Relaxed structures: P-6m2 WC(10-10) on R-3m CuAlO2(01-12)

2 cells of WC(10-10) on 1 of CuAlO2(01-12), with [0001] along [2-1-10]; the film is strained by +1.2% and +0.1% in the plane and −0.3% along its normal. The learned potential PET-MAD placed the film on the substrate, for up to three pairs of terminations. DFT then relaxed up to 6 Å on each side of the interface, with the rest of the substrate held and the rest of the film rigid, and the same atoms of each slab alone.

The interface (8 Al, 10 C, 8 Cu, 16 O and 10 W atoms), relaxed in r2SCAN+rVV10:
52
Lattice="2.8343 0 0 0 5.8806 0 0 0 43.2" pbc="T T F"
O 1.416 2.818 6.744
Cu 1.417 1.032 7.232
Al 2.834 3.791 7.309
O 1.416 5.087 7.654
O 2.833 3.541 9.142
Cu 0.001 1.752 9.614
Al 1.416 4.711 9.584
O 2.834 5.853 10.091
O 1.417 4.255 11.44
Cu 1.417 2.466 11.949
Al 0 5.406 11.949
O 1.417 0.677 12.467
O 0 4.937 13.789
Al 1.417 0.208 14.307
Cu 0 3.148 14.307
O 0 1.36 14.825
O 1.417 5.62 16.146
Al 0 0.891 16.665
Cu 1.417 3.832 16.665
O 1.417 2.043 17.183
O 0 0.422 18.504
Al 1.417 1.574 19.022
Cu 0 4.515 19.022
O 0 2.728 19.538
O 1.417 1.095 20.862
Al 0 2.253 21.383
Cu 1.417 5.193 21.377
O 1.417 3.41 21.882
O 0 1.791 23.219
Al 1.417 2.965 23.744
Cu 0 0.048 23.913
O 0 4.093 24.174
C 1.418 2.634 25.816
C 1.418 5.701 25.796
W 0.001 4.154 26.411
W 0.001 1.236 26.52
C 1.418 4.171 28.123
C 1.418 1.22 28.192
W 0.001 2.704 28.991
W 0.001 5.627 28.993
C 1.418 2.695 30.666
C 1.418 5.636 30.666
W 0.001 1.225 31.499
W 0.001 4.165 31.499
C 1.414 1.225 33.17
C 1.414 4.166 33.17
W 2.833 2.695 34.02
W 2.833 5.635 34.02
C 1.414 2.694 35.725
C 1.414 5.634 35.725
W 2.832 1.224 36.436
W 2.832 4.164 36.436

The strained slab of P-6m2 WC(10-10) alone (10 C and 10 W atoms), relaxed in r2SCAN+rVV10:
20
Lattice="2.8343 0 0 0 5.8806 0 0 0 24" pbc="T T F"
C 1.415 2.578 6.706
C 1.415 5.519 6.706
W 2.832 1.108 7.301
W 2.832 4.048 7.301
C 1.415 1.108 9.019
C 1.415 4.048 9.019
W 2.832 2.578 9.836
W 2.832 5.519 9.836
C 1.415 2.579 11.512
C 1.415 5.519 11.512
W 2.832 1.108 12.344
W 2.832 4.048 12.344
C 1.41 1.109 14.016
C 1.41 4.049 14.016
W 2.83 2.578 14.865
W 2.83 5.518 14.865
C 1.411 2.577 16.571
C 1.411 5.518 16.571
W 2.829 1.107 17.282
W 2.829 4.047 17.282
